Relaxed structures from a DFT study of these cases:
- a regular As-As bond near the interface of Al2O3 on As-terminated In0.5Ga0.5As(001)
- a regular As-As bond with added H near the interface of Al2O3 on As-terminated In0.5Ga0.5As(001)

They can include metastable forms and reference structures, such as a clean host or a free molecule. Learned potentials proposed many of the starting structures, and made any amorphous part.

A periodic cell (Al58As56Ga24H5In24O81, charge +1), relaxed in r2SCAN:
248
Lattice="11.849 0 0 0 11.7451 0 -0.5169 -0.4714 31.2563" pbc="T T T"
As 0.924 0.722 0.215
As 4.129 4.695 0.207
As 7.95 2.065 0.261
As 8.114 7.733 0.257
As 10.635 4.809 0.405
H 5.24 5.713 0.42
As 0.658 6.479 0.518
As 3.46 9.332 0.626
As 9.597 9.69 0.65
In 11.793 2.732 1.568
In 5.781 8.706 1.56
Ga 2.637 11.444 1.602
In 5.709 2.916 1.696
Ga 8.516 -0.013 1.761
Ga 2.615 5.689 1.914
Ga 8.993 5.918 1.859
In 11.678 8.59 1.901
As 4.091 1.277 3.015
As 10.078 1.365 3.12
As 7.376 4.397 3.116
As 4.175 7.171 3.185
As 7.244 10.15 3.217
As 1.407 4.088 3.304
As 1.387 10.112 3.308
As 10.12 7.259 3.521
Ga 8.678 2.809 4.579
In 5.642 11.639 4.645
Ga 2.836 2.695 4.68
In 5.701 5.694 4.694
Ga 2.797 8.614 4.678
In 11.577 11.593 4.674
In 11.706 5.617 4.779
Ga 8.638 8.724 4.774
As 1.411 1.264 6.133
As 7.312 1.336 6.082
As 4.115 10.124 6.148
As 4.157 4.175 6.166
As 10.01 4.202 6.164
As 1.443 7.157 6.169
As 7.272 7.198 6.168
As 10.027 10.153 6.208
Ga 8.655 -0.115 7.6
In 5.752 2.742 7.646
In 11.661 2.745 7.595
Ga 2.781 5.669 7.599
Ga 8.657 5.72 7.602
In 11.654 8.627 7.615
In 5.702 8.671 7.646
Ga 2.746 11.553 7.626
As 4.128 1.272 9.098
As 10.048 1.299 9.07
As 1.395 4.234 9.067
As 7.317 4.256 9.103
As 4.116 7.143 9.07
As 10.026 7.173 9.083
As 1.393 10.093 9.105
As 7.318 10.153 9.085
Ga 2.758 2.765 10.521
Ga 8.709 2.78 10.517
In 11.605 5.666 10.53
Ga 2.751 8.581 10.536
Ga 8.676 8.678 10.543
In 11.636 11.578 10.548
In 5.685 5.7 10.571
In 5.733 11.578 10.596
As 1.369 1.346 11.995
As 7.358 1.355 12.018
As 4.107 4.197 12.05
As 10.062 4.17 12.045
As 1.342 7.128 11.995
As 7.288 7.197 11.999
As 4.153 10.023 11.989
As 10.056 10.127 12.043
Ga 2.767 -0.193 13.309
Ga 8.647 5.682 13.377
Ga 8.742 -0.069 13.485
In 5.774 2.785 13.53
Ga 2.645 5.621 13.455
In -0.204 8.62 13.491
In -0.185 2.752 13.598
In 5.743 8.629 13.571
As 4.138 1.193 14.795
As 1.389 10.219 14.825
As 3.951 7.125 14.882
As 9.957 7.101 14.859
As 7.4 10.226 14.92
As 7.302 4.38 15.018
As 10.108 1.299 15.15
As 1.381 4.205 15.138
Ga 8.786 8.726 16.314
Ga 2.81 8.836 16.279
Ga 2.774 2.473 16.393
Ga 8.649 2.873 16.429
In 5.431 5.671 16.425
In 5.602 11.483 16.396
In 11.529 5.764 16.456
In -0.116 11.479 16.637
As 0.726 7.943 17.523
As 6.551 7.873 17.516
As 4.558 3.514 17.738
H 8.398 0.321 17.774
As 2.107 0.547 17.787
As 7.282 1.351 17.793
As 4.623 9.534 17.886
As 10.607 9.418 17.956
As 9.98 4.521 18.234
H 6.539 5.231 18.831
H 1.053 7.632 18.97
Al 2.995 3.979 19.409
O 9.661 -0.16 19.728
O 1.409 4.72 19.734
O 6.833 5.486 19.728
Al -0.165 3.817 19.866
Al 6.921 8.053 19.878
O 0.016 2.037 19.959
Al 8.682 5.694 19.964
Al 1.577 1.104 20.063
O 6.969 9.775 20.118
Al 7.476 1.822 20.21
O 4.541 0.41 20.33
O 8.614 7.462 20.434
Al 10.431 1.133 20.507
O 9.145 2.407 20.531
O 3.819 5.195 20.535
Al 8.382 10.784 20.506
O 2.753 2.527 20.566
O 6.089 2.84 20.727
Al 5.678 10.937 20.672
Al 4.483 2.023 20.775
Al 5.445 5.74 20.9
O 7.178 0.256 21.007
Al 2.136 5.885 21.021
O 5.553 7.51 21.02
O 1.138 -0.058 21.276
O 2.685 7.556 21.384
O 11.146 3.943 21.592
O 8.733 5.011 21.608
O 0.41 6.446 21.579
Al 9.841 8.287 21.647
O -0.302 8.934 21.826
O 9.132 9.913 21.851
Al 9.351 3.378 22.039
Al 4.2 8.347 21.98
O 4.806 10.058 22.008
O 10.508 0.806 22.283
O 6.252 5.18 22.391
Al 1.11 7.909 22.363
Al 0.664 10.453 22.357
O 4.39 2.726 22.494
Al 6.179 3.367 22.478
O 2 4.823 22.496
Al 0.198 5.056 22.633
O 7.808 2.613 22.659
Al 2.724 3.285 22.841
Al 7.938 5.956 22.938
O 9.325 7.202 22.976
O 1.956 9.446 23.004
Al 9.747 10.883 23.214
O 1.248 2.481 23.338
Al 11.422 1.891 23.36
Al 4.818 11.014 23.586
O 5.903 0.8 23.714
O 10.121 3.061 23.69
O 4.154 7.75 23.679
O 11.423 10.769 23.804
O 8.49 0.063 24.005
Al 7.489 1.517 24.014
O 3.556 0.546 24.121
O 1.269 7.341 24.058
O 7.12 7.135 24.193
O 6.111 3.194 24.312
O -0.386 5.227 24.32
O 8.318 4.904 24.396
O 6.165 10.069 24.379
Al 4.652 1.969 24.456
Al 2.607 8.608 24.544
O 9.085 9.484 24.505
O 3.246 3.339 24.647
Al 8.846 7.763 24.617
Al 5.429 7.221 24.776
O 3.794 9.994 24.834
Al 9.976 4.353 24.927
O -0.028 1.418 25.027
Al 7.749 10.491 24.975
Al 6.699 4.637 25.139
Al 1.521 2.406 25.248
O 5.151 5.519 25.27
Al 0.838 6.149 25.309
Al -0.126 -0.275 25.402
Al 3.039 -0.277 25.673
O 7.906 1.689 25.81
Al 3.634 4.656 25.835
O 2.489 5.922 25.928
O 9.6 6.992 25.943
O 1.373 10.754 25.912
Al 5.351 9.875 25.997
O 2.478 1.319 26.291
O 4.963 1.983 26.268
O 0.979 3.696 26.265
O 5.354 8.117 26.307
O 2.264 8.456 26.303
O 10.318 0.05 26.48
O 9.866 3.486 26.46
Al 9.542 1.69 26.607
O 7.146 10.267 26.603
Al 6.572 2.331 26.797
O 6.829 4.096 26.776
O 0.316 6.75 26.891
O 4.434 11.128 26.877
Al 10.599 7.572 27.252
O 11.164 9.272 27.255
Al 1.159 9.571 27.329
O 3.538 3.876 27.46
Al 2.161 7 27.475
Al 3.515 2.055 27.553
Al 1.113 3.674 27.999
Al 5.225 7.633 28.044
Al 10.648 10.841 27.997
O 3.854 6.537 28.235
Al 9.708 3.719 28.328
Al 7.723 10.021 28.271
O 9.398 1.942 28.376
Al 6.772 4.862 28.369
O 6.609 6.599 28.417
O 8.45 8.466 28.355
O 0.494 11.152 28.352
O 6.92 2.03 28.458
O 1.876 2.149 28.628
O 1.793 8.463 28.646
Al 4.771 11.228 28.65
O 11.368 4.114 28.706
O 1.695 5.319 28.7
O 9.075 11.121 28.736
O 8.481 4.929 28.769
O 10.369 6.765 28.838
O 4.72 9.171 28.775
O 4.477 1.349 28.903
Al 3.635 4.909 28.99
O 6.568 11.173 29.013
Al 8.465 6.869 29.106
Al 8.02 0.808 29.23
O 5.441 4.112 29.234
O 2.996 11.051 29.187
Al 1.571 0.47 29.355
Al -0.069 5.742 29.374
Al 3.075 9.287 29.584
Al 5.682 2.367 29.729
H 9.516 9.425 30.481

A periodic cell (Al58As56Ga24H5In24O81, charge +1), relaxed in r2SCAN:
248
Lattice="11.849 0 0 0 11.7451 0 -0.5169 -0.4714 31.2563" pbc="T T T"
As 0.919 0.717 0.217
As 4.131 4.691 0.204
As 7.953 2.071 0.259
As 8.108 7.731 0.253
As 10.625 4.795 0.393
H 5.238 5.71 0.426
As 0.646 6.467 0.501
As 3.46 9.336 0.643
As 9.592 9.685 0.648
In 11.785 2.725 1.565
In 5.778 8.7 1.566
Ga 2.629 11.444 1.611
In 5.703 2.908 1.692
Ga 8.513 -0.018 1.757
Ga 8.986 5.907 1.849
Ga 2.603 5.683 1.902
In 11.674 8.576 1.891
As 4.084 1.274 3.015
As 10.07 1.358 3.118
As 7.367 4.389 3.111
As 4.163 7.159 3.18
As 7.24 10.146 3.214
As 1.398 4.082 3.297
As 1.374 10.102 3.305
As 10.111 7.25 3.511
Ga 8.666 2.799 4.574
In 5.631 11.629 4.639
Ga 2.823 2.688 4.675
In 5.686 5.68 4.689
Ga 2.784 8.602 4.671
In 11.562 11.58 4.671
In 11.693 5.606 4.771
Ga 8.628 8.712 4.766
As 1.398 1.253 6.125
As 7.299 1.325 6.075
As 4.101 10.113 6.139
As 4.143 4.164 6.163
As 9.997 4.192 6.157
As 1.428 7.145 6.162
As 7.258 7.188 6.158
As 10.013 10.139 6.203
In 5.735 2.725 7.64
In 11.645 2.732 7.586
Ga 2.762 5.657 7.592
Ga 8.639 5.709 7.591
In 11.637 8.611 7.608
In 5.686 8.657 7.636
Ga 2.731 11.54 7.616
Ga 8.638 11.615 7.593
As 4.112 1.254 9.092
As 10.031 1.285 9.057
As 1.377 4.22 9.059
As 7.298 4.245 9.09
As 4.097 7.131 9.059
As 10.007 7.157 9.075
As 1.377 10.079 9.093
As 7.298 10.138 9.078
Ga 2.74 2.748 10.51
Ga 8.689 2.767 10.498
In 11.582 5.648 10.522
Ga 2.731 8.567 10.524
Ga 8.651 8.658 10.534
In 11.619 11.563 10.532
In 5.659 5.682 10.559
In 5.714 11.559 10.593
As 1.35 1.329 11.982
As 7.332 1.354 12.001
As 10.041 4.145 12.033
As 4.082 4.18 12.04
As 1.325 7.109 11.981
As 7.262 7.173 11.989
As 4.131 10.002 11.983
As 10.034 10.114 12.022
Ga 2.75 11.539 13.296
Ga 2.615 5.596 13.45
Ga 8.607 5.642 13.361
Ga 8.725 -0.07 13.452
In 5.751 2.779 13.528
In 11.621 8.6 13.462
In -0.204 2.731 13.588
In 5.699 8.582 13.566
As 4.105 1.192 14.789
As 9.941 7.059 14.815
As 1.362 10.2 14.798
As 3.943 7.047 14.892
As 7.362 10.228 14.858
As 7.279 4.353 15.031
As 10.079 1.286 15.138
As 1.355 4.175 15.141
Ga 8.774 8.727 16.196
Ga 2.779 8.786 16.215
In 5.604 -0.24 16.37
Ga 2.753 2.453 16.417
In 11.467 5.704 16.449
Ga 8.641 2.863 16.453
In 5.44 5.622 16.506
In -0.103 -0.238 16.604
As 6.516 7.912 17.357
As 0.699 7.896 17.464
H 8.403 0.269 17.755
As 2.099 0.515 17.806
As 7.294 1.304 17.799
As 4.53 3.466 17.777
As 10.584 9.389 17.832
As 4.584 9.534 17.796
As 9.914 4.473 18.235
H 1.003 7.643 18.928
Al 2.994 4.01 19.439
H 9.867 7.916 19.406
O 9.647 -0.237 19.747
Al 6.367 8.043 19.709
O 1.381 4.715 19.754
Al -0.19 3.779 19.857
O 0.006 1.993 19.969
Al 8.685 5.797 19.965
Al 1.59 1.104 20.083
O 6.97 6.316 20.073
Al 7.485 1.757 20.221
O 9.537 7.428 20.223
O 6.931 9.649 20.196
O 4.624 0.427 20.273
Al 10.417 1.074 20.508
O 9.149 2.35 20.541
Al 8.385 10.659 20.524
O 2.751 2.535 20.593
O 3.816 5.22 20.554
Al 4.515 2.046 20.707
O 6.139 2.843 20.706
Al 5.693 10.927 20.739
O 7.217 0.179 21.031
Al 2.092 5.877 21.038
Al 5.42 5.906 20.965
O 5.16 7.665 21.018
O 1.244 -0.049 21.333
O 2.556 7.546 21.395
O 11.132 3.912 21.581
O 8.72 5.011 21.578
O 0.334 6.435 21.676
Al 10.06 8.268 21.738
O -0.172 8.987 21.892
O 9.22 9.85 21.86
Al 9.341 3.378 22.015
Al 3.938 8.496 22.075
O 4.74 10.144 22.059
O 10.542 0.756 22.285
O 6.21 5.197 22.411
Al 1.11 7.869 22.438
Al 0.793 10.465 22.417
O 4.41 2.715 22.463
Al 6.172 3.38 22.46
O 1.984 4.809 22.5
O 7.804 2.619 22.658
Al 0.178 4.996 22.655
Al 2.731 3.259 22.789
Al 7.904 5.94 22.911
O 9.273 7.206 22.934
O 2.119 9.413 22.991
Al 9.804 10.879 23.204
O 1.245 2.484 23.323
Al 11.427 1.875 23.356
Al 4.829 11.043 23.63
O 5.917 0.807 23.741
O 10.12 3.047 23.676
O 4.097 7.755 23.733
O -0.36 10.756 23.828
O 8.523 0.055 23.988
Al 7.513 1.51 24.005
O 3.562 0.561 24.151
O 7.1 7.125 24.194
O 1.225 7.412 24.151
O 6.102 3.212 24.302
O -0.393 5.215 24.34
O 8.312 4.904 24.379
O 6.182 10.073 24.388
Al 4.662 1.99 24.458
O 9.108 9.472 24.502
O 3.245 3.339 24.626
Al 8.822 7.754 24.601
Al 2.633 8.606 24.632
Al 5.41 7.23 24.783
Al 9.961 4.338 24.918
O 3.816 10.01 24.883
O -0.008 1.419 25.026
Al 7.777 10.489 24.965
Al 6.687 4.653 25.128
Al 1.54 2.414 25.237
O 5.136 5.528 25.284
Al 0.815 6.145 25.347
Al -0.095 -0.269 25.426
Al 3.061 -0.263 25.711
O 7.916 1.686 25.801
Al 3.617 4.659 25.827
O 2.478 5.933 25.938
O 9.606 7.002 25.925
O 1.401 10.746 25.934
Al 5.382 9.89 26.017
O 2.48 1.33 26.309
O 4.966 2.003 26.273
O 0.995 3.704 26.26
O 5.371 8.128 26.318
O 2.297 8.463 26.377
O 10.336 0.057 26.487
O 9.867 3.483 26.456
Al 9.547 1.69 26.61
O 7.177 10.281 26.601
Al 6.582 2.339 26.786
O 6.84 4.104 26.764
O 0.305 6.754 26.929
O 4.469 11.15 26.899
Al 10.577 7.59 27.257
O 11.172 9.281 27.27
Al 1.169 9.575 27.371
O 3.533 3.884 27.46
Al 2.16 6.993 27.515
Al 3.525 2.064 27.564
Al 1.126 3.68 27.997
Al 10.658 10.851 28.007
Al 5.228 7.64 28.052
Al 9.714 3.722 28.329
O 3.862 6.541 28.253
O 8.467 8.465 28.339
Al 7.741 10.024 28.27
O 9.405 1.944 28.379
O 6.926 2.027 28.446
Al 6.777 4.868 28.357
O 6.615 6.605 28.417
O 0.505 11.161 28.362
O 1.883 2.159 28.642
O -0.473 4.124 28.692
O 1.703 5.33 28.699
O 1.78 8.459 28.696
O 9.086 11.126 28.744
Al 4.783 11.232 28.67
O 8.483 4.93 28.764
O 10.356 6.771 28.84
O 4.723 9.174 28.791
O 4.483 1.355 28.917
Al 3.65 4.909 28.994
O 6.582 11.168 29.021
Al 8.463 6.871 29.107
Al 8.024 0.81 29.231
O 5.45 4.115 29.226
O 3.002 11.053 29.195
Al -0.067 5.759 29.349
Al 1.581 0.48 29.368
Al 3.08 9.289 29.604
Al 5.697 2.372 29.725
H 9.511 9.423 30.479

A periodic cell (Al58As56Ga24H5In24O81, charge +2, net moment 1 μB), relaxed in HSE06:
248
Lattice="11.849 0 0 0 11.7451 0 -0.5169 -0.4714 31.2563" pbc="T T T"
As 0.9 0.71 0.226
As 4.153 4.712 0.229
As 7.972 2.073 0.281
As 8.105 7.737 0.276
As 10.636 4.811 0.406
H 5.258 5.734 0.443
As 0.646 6.477 0.523
As 3.442 9.316 0.652
As 9.582 9.681 0.662
In 11.79 2.735 1.563
In 5.775 8.714 1.558
Ga 2.631 11.448 1.599
In 5.704 2.913 1.692
Ga 8.513 -0.013 1.764
Ga 2.61 5.704 1.91
Ga 8.987 5.915 1.856
In 11.671 8.591 1.887
As 4.086 1.283 3.005
As 10.077 1.372 3.115
As 7.365 4.393 3.104
As 4.173 7.182 3.18
As 7.23 10.157 3.212
As 1.395 4.098 3.292
As 1.37 10.115 3.294
As 10.118 7.263 3.508
Ga 8.669 2.814 4.565
In 5.629 11.646 4.629
Ga 2.826 2.701 4.661
In 5.696 5.696 4.672
Ga 2.78 8.624 4.659
In 11.568 11.594 4.655
In 11.696 5.623 4.761
Ga 8.629 8.727 4.754
As 1.394 1.27 6.112
As 7.292 1.346 6.064
As 4.151 4.186 6.144
As 10.001 4.214 6.148
As 7.262 7.2 6.146
As 4.091 10.144 6.129
As 1.422 7.169 6.151
As 10.018 10.16 6.188
Ga 8.638 -0.108 7.566
In 5.74 2.759 7.619
In 11.648 2.751 7.559
Ga 2.77 5.684 7.562
Ga 8.648 5.729 7.583
In 11.635 8.636 7.589
In 5.681 8.681 7.588
Ga 2.726 11.573 7.611
As 10.036 1.309 9.035
As 1.376 4.249 9.024
As 4.114 7.159 9.029
As 7.278 10.162 9.036
As 4.114 1.304 9.082
As 7.298 4.267 9.089
As 10.012 7.19 9.071
As 1.364 10.105 9.089
In 11.599 -0.158 10.518
In 5.719 -0.149 10.545
Ga 2.746 2.815 10.488
Ga 8.699 2.782 10.481
In 5.676 5.731 10.535
In 11.599 5.67 10.487
Ga 2.746 8.593 10.482
Ga 8.617 8.688 10.492
As 1.343 1.382 11.935
As 1.359 7.124 11.944
As 4.151 10.036 11.943
As 7.332 1.36 11.99
As 10.046 4.187 12.004
As 4.093 4.261 12.035
As 7.258 7.215 11.998
As 9.963 10.156 11.989
Ga 2.757 -0.156 13.204
In 11.554 8.58 13.302
Ga 8.618 5.673 13.35
Ga 8.673 -0.064 13.491
In -0.205 2.771 13.535
In 5.784 2.85 13.456
Ga 2.664 5.69 13.477
In 5.704 8.654 13.55
As 1.234 10.249 14.572
As 4.17 1.212 14.694
As 10.026 7.053 14.781
As 7.291 4.38 15.008
As 3.977 7.191 14.966
As 7.374 10.164 14.98
As 10.054 1.367 15.108
As 1.363 4.207 15.095
Ga 2.498 8.836 16.047
Ga 2.893 2.578 16.249
Ga 8.896 8.626 16.266
In 5.758 -0.036 16.356
In -0.262 11.388 16.393
Ga 8.669 2.95 16.495
In 5.513 5.702 16.498
In 11.497 5.695 16.457
As 0.649 7.924 17.444
As 6.941 7.704 17.475
As 3.57 10.59 17.469
As 1.91 0.632 17.662
As 4.588 3.535 17.696
H 8.471 0.361 17.803
As 7.362 1.393 17.891
As 10.623 9.445 17.888
As 9.993 4.502 18.275
H 1.155 7.752 18.859
H 3.602 10.104 18.902
Al 3.059 3.971 19.415
O 9.687 -0.215 19.747
O 1.453 4.667 19.76
O 6.89 5.955 19.839
O 0.062 1.97 19.91
Al -0.122 3.766 19.887
Al 6.95 7.904 19.922
Al 8.646 5.755 19.991
Al 1.61 1.04 20.067
O 6.948 9.697 20.136
O 4.651 0.325 20.336
Al 7.515 1.789 20.368
O 2.821 2.41 20.39
O 8.791 7.53 20.423
Al 10.465 1.082 20.52
O 9.201 2.369 20.546
O 3.857 5.183 20.537
Al 8.416 10.688 20.502
O 6.076 2.791 20.738
Al 4.498 1.936 20.798
Al 5.78 10.899 20.847
Al 5.488 5.805 20.886
Al 2.172 5.848 21.049
O 7.264 0.182 21.089
O 5.461 7.584 21.065
O 1.195 -0.145 21.245
O 2.677 7.532 21.411
O 11.202 3.872 21.614
O 8.765 4.991 21.615
O 0.433 6.396 21.603
Al 9.879 8.255 21.69
O -0.27 8.896 21.849
O 9.171 9.883 21.877
Al 9.377 3.364 22.041
Al 4.161 8.349 22.059
O 4.797 10.059 22.097
O 10.586 0.788 22.286
O 6.247 5.162 22.399
Al 1.123 7.865 22.394
Al 0.679 10.413 22.376
O 4.351 2.699 22.485
Al 6.153 3.364 22.476
O 2.035 4.799 22.524
O 7.793 2.571 22.602
Al 0.227 5.013 22.659
Al 7.938 5.917 22.948
Al 2.76 3.31 22.988
O 9.306 7.179 23.006
O 1.98 9.412 23.025
Al 9.746 10.829 23.259
Al 11.443 1.89 23.376
O 1.278 2.481 23.392
O 5.904 0.785 23.721
O 10.113 3.035 23.696
O 4.135 7.731 23.743
Al 4.809 10.997 23.665
O 11.432 10.731 23.822
O 8.499 0.049 24.019
Al 7.494 1.506 24.01
O 1.264 7.319 24.091
O 3.57 0.53 24.186
O 7.11 7.09 24.228
O 6.124 3.17 24.305
O -0.37 5.187 24.342
O 8.32 4.866 24.403
O 6.163 10.069 24.436
Al 4.675 1.938 24.513
O 9.066 9.466 24.523
Al 8.826 7.739 24.638
Al 2.603 8.585 24.589
O 3.291 3.325 24.716
Al 5.424 7.197 24.818
Al 9.978 4.325 24.939
O 3.791 9.973 24.889
O -0.014 1.385 25.033
Al 7.751 10.492 25.014
Al 6.698 4.62 25.147
Al 1.516 2.362 25.307
O 5.148 5.494 25.304
Al 0.831 6.137 25.345
Al -0.12 -0.304 25.42
Al 3.046 -0.303 25.732
O 7.91 1.675 25.811
Al 3.64 4.649 25.902
O 1.376 10.733 25.941
O 2.478 5.899 25.964
O 9.602 6.987 25.957
Al 5.363 9.854 26.053
O 2.491 1.295 26.341
O 4.982 1.968 26.306
O 0.994 3.661 26.306
O 5.364 8.096 26.345
O 2.245 8.429 26.334
O 10.329 0.039 26.497
O 9.873 3.461 26.47
Al 9.541 1.673 26.626
O 7.157 10.255 26.64
Al 6.592 2.318 26.818
O 6.835 4.081 26.785
O 0.305 6.73 26.925
O 4.448 11.112 26.918
Al 10.586 7.562 27.276
O 11.161 9.259 27.278
Al 1.151 9.547 27.36
O 3.541 3.856 27.508
Al 2.153 6.978 27.512
Al 3.523 2.037 27.602
Al 1.129 3.656 28.038
Al 10.656 10.831 28.017
Al 5.226 7.612 28.081
Al 9.715 3.703 28.345
O 3.856 6.515 28.26
Al 7.733 10.004 28.305
O 9.403 1.927 28.389
Al 6.779 4.845 28.383
O 6.61 6.579 28.447
O 8.454 8.448 28.377
O 0.501 11.128 28.375
O 6.934 2.006 28.472
O 1.888 2.131 28.667
O -0.474 4.098 28.72
O 1.697 5.306 28.728
O 1.796 8.447 28.673
Al 4.782 11.212 28.69
O 8.485 4.912 28.777
O 4.723 9.151 28.806
O 9.084 11.109 28.754
O 4.492 1.331 28.941
O 10.36 6.749 28.855
Al 3.643 4.895 29.028
Al 8.463 6.853 29.128
O 6.579 11.151 29.051
O 3.006 11.037 29.219
Al 8.029 0.79 29.254
O 5.459 4.091 29.255
Al 1.574 0.449 29.383
Al -0.075 5.729 29.38
Al 3.077 9.273 29.608
Al 5.704 2.351 29.745
H 9.486 9.427 30.492

A periodic cell (Al58As56Ga24H5In24O81, charge +1), relaxed in HSE06:
248
Lattice="11.849 0 0 0 11.7451 0 -0.5169 -0.4714 31.2563" pbc="T T T"
As 0.905 0.714 0.219
As 4.15 4.71 0.216
As 7.962 2.068 0.265
As 8.108 7.736 0.27
As 10.64 4.811 0.399
H 5.255 5.734 0.426
As 0.649 6.478 0.512
As 3.442 9.315 0.641
As 9.587 9.68 0.655
In 11.795 2.736 1.561
In 5.774 8.717 1.554
Ga 2.635 11.448 1.591
In 5.705 2.917 1.686
Ga 8.516 -0.013 1.76
Ga 2.614 5.705 1.904
Ga 8.991 5.915 1.852
In 11.676 8.59 1.885
As 4.091 1.283 3.001
As 10.081 1.371 3.11
As 7.37 4.394 3.1
As 4.178 7.181 3.177
As 7.233 10.158 3.207
As 1.401 4.1 3.289
As 1.376 10.116 3.29
As 10.123 7.263 3.505
Ga 8.676 2.815 4.566
In 5.635 11.649 4.631
Ga 2.832 2.703 4.664
In 5.703 5.699 4.676
Ga 2.788 8.626 4.662
In 11.575 11.597 4.658
In 11.703 5.625 4.764
Ga 8.635 8.729 4.755
As 1.403 1.272 6.114
As 7.298 1.348 6.064
As 4.159 4.186 6.145
As 10.009 4.214 6.148
As 7.268 7.204 6.148
As 4.101 10.145 6.131
As 1.429 7.172 6.151
As 10.026 10.16 6.188
Ga 8.645 -0.107 7.573
In 5.748 2.758 7.629
In 11.658 2.754 7.569
Ga 2.778 5.686 7.57
Ga 8.657 5.732 7.59
In 11.645 8.638 7.599
In 5.692 8.684 7.603
Ga 2.736 11.575 7.621
As 10.043 1.31 9.035
As 1.385 4.254 9.03
As 4.119 7.161 9.034
As 7.293 10.163 9.046
As 4.125 1.302 9.09
As 7.306 4.271 9.089
As 10.024 7.188 9.075
As 1.375 10.106 9.093
In 11.606 -0.158 10.526
Ga 2.756 2.818 10.501
Ga 8.708 2.786 10.489
In 5.681 5.732 10.546
In 11.61 5.674 10.508
Ga 2.754 8.594 10.503
Ga 8.639 8.69 10.511
In 5.729 -0.153 10.565
As 1.343 1.386 11.932
As 7.347 1.367 11.989
As 10.058 4.184 12.013
As 4.101 4.264 12.044
As 1.365 7.126 11.965
As 7.269 7.215 11.996
As 4.157 10.035 11.956
As 9.991 10.152 12.006
Ga 2.752 -0.15 13.217
Ga 8.628 5.675 13.359
In 11.582 8.59 13.358
Ga 8.688 -0.058 13.496
In 5.793 2.846 13.47
Ga 2.68 5.695 13.508
In -0.188 2.774 13.559
In 5.721 8.646 13.567
As 1.289 10.237 14.618
As 4.169 1.216 14.678
As 10.013 7.06 14.799
As 7.303 4.371 15.011
As 3.984 7.195 14.988
As 7.368 10.216 14.958
As 10.094 1.346 15.123
As 1.378 4.197 15.124
Ga 8.866 8.674 16.243
Ga 2.66 8.963 16.153
Ga 2.887 2.509 16.283
In 5.565 -0.19 16.376
In -0.188 11.39 16.446
Ga 8.665 2.908 16.482
In 5.511 5.677 16.5
In 11.517 5.723 16.471
H 5.884 8.837 17.116
As 0.694 7.949 17.423
As 6.863 7.742 17.477
H 8.4 0.303 17.744
As 2.028 0.529 17.718
As 4.58 3.512 17.712
As 7.292 1.34 17.796
As 10.622 9.429 17.871
As 3.681 10.422 17.864
As 9.987 4.498 18.262
H 1.11 7.726 18.862
Al 3.042 3.973 19.413
O 9.655 -0.217 19.728
O 1.438 4.674 19.752
O 0.045 1.961 19.898
Al -0.132 3.757 19.871
O 6.902 5.923 19.853
Al 6.945 7.872 19.916
Al 8.655 5.729 20
Al 1.612 1.04 20.07
O 6.93 9.669 20.119
Al 7.488 1.76 20.232
O 4.599 0.36 20.372
O 2.795 2.447 20.449
O 8.788 7.512 20.411
Al 10.44 1.078 20.494
O 9.161 2.355 20.53
O 3.849 5.178 20.54
Al 8.381 10.681 20.476
O 6.101 2.795 20.731
Al 4.499 1.977 20.787
Al 5.719 10.881 20.759
Al 5.491 5.78 20.886
O 7.214 0.178 21.014
Al 2.158 5.848 21.04
O 5.461 7.556 21.065
O 1.169 -0.117 21.272
O 2.662 7.526 21.408
O 11.195 3.849 21.603
O 8.777 4.976 21.624
O 0.415 6.391 21.6
Al 9.863 8.259 21.674
O -0.285 8.896 21.842
O 9.151 9.888 21.857
Al 9.361 3.335 22.032
Al 4.156 8.342 22.029
O 4.784 10.051 22.064
O 10.549 0.784 22.271
O 6.254 5.151 22.407
Al 1.108 7.861 22.384
Al 0.668 10.41 22.366
O 4.375 2.711 22.486
Al 6.179 3.35 22.474
O 2.023 4.799 22.516
Al 0.214 4.999 22.643
O 7.807 2.581 22.652
Al 2.757 3.298 22.935
Al 7.941 5.907 22.941
O 9.295 7.181 22.994
O 1.963 9.41 23.019
Al 9.74 10.856 23.218
Al 11.446 1.881 23.344
O 1.277 2.475 23.362
Al 4.806 10.998 23.626
O 5.904 0.781 23.732
O 10.125 3.026 23.687
O 4.127 7.734 23.726
O 11.417 10.734 23.807
O 8.493 0.045 24.015
Al 7.492 1.5 24.018
O 1.255 7.321 24.084
O 3.564 0.534 24.161
O 7.104 7.077 24.231
O 6.113 3.173 24.314
O -0.377 5.185 24.331
O 8.325 4.868 24.405
O 6.153 10.056 24.408
Al 4.669 1.944 24.492
O 9.06 9.46 24.507
Al 8.82 7.737 24.627
Al 2.597 8.586 24.568
O 3.272 3.322 24.69
Al 5.413 7.199 24.8
Al 9.978 4.311 24.922
O 3.784 9.979 24.866
O -0.009 1.384 25.006
Al 7.741 10.477 24.984
Al 6.692 4.633 25.13
Al 1.52 2.368 25.274
O 5.134 5.498 25.293
Al 0.824 6.133 25.33
Al -0.126 -0.299 25.399
Al 3.039 -0.298 25.705
O 7.907 1.673 25.814
Al 3.628 4.644 25.874
O 1.369 10.738 25.929
O 2.472 5.899 25.954
O 9.595 6.997 25.955
Al 5.35 9.857 26.023
O 2.483 1.297 26.321
O 4.97 1.971 26.295
O 0.989 3.659 26.286
O 5.351 8.1 26.329
O 2.244 8.435 26.319
O 10.336 0.05 26.49
O 9.872 3.46 26.462
Al 9.536 1.674 26.619
O 7.145 10.254 26.616
Al 6.581 2.331 26.798
O 6.828 4.093 26.772
O 0.304 6.731 26.914
O 4.438 11.111 26.9
Al 10.588 7.565 27.263
O 11.159 9.262 27.271
Al 1.151 9.553 27.345
O 3.532 3.858 27.489
Al 2.152 6.985 27.492
Al 3.517 2.038 27.579
Al 1.123 3.656 28.017
Al 10.654 10.836 28.003
Al 5.22 7.617 28.064
Al 9.709 3.708 28.33
O 3.849 6.521 28.25
Al 7.725 10.012 28.279
O 9.396 1.933 28.383
Al 6.772 4.851 28.369
O 6.604 6.585 28.436
O 8.442 8.457 28.374
O 0.498 11.13 28.37
O 6.925 2.018 28.455
O 1.882 2.132 28.651
O 11.369 4.101 28.704
O 1.693 5.302 28.717
O 1.795 8.452 28.659
O 9.077 11.115 28.734
Al 4.776 11.216 28.669
O 8.479 4.917 28.767
O 10.357 6.755 28.845
O 4.72 9.155 28.796
O 4.484 1.335 28.925
Al 3.633 4.897 29.008
O 6.573 11.16 29.028
Al 8.458 6.859 29.115
Al 8.019 0.797 29.232
O 5.45 4.098 29.241
O 3.004 11.041 29.208
Al 1.573 0.453 29.37
Al -0.078 5.731 29.365
Al 3.074 9.276 29.597
Al 5.695 2.356 29.727
H 9.489 9.425 30.484
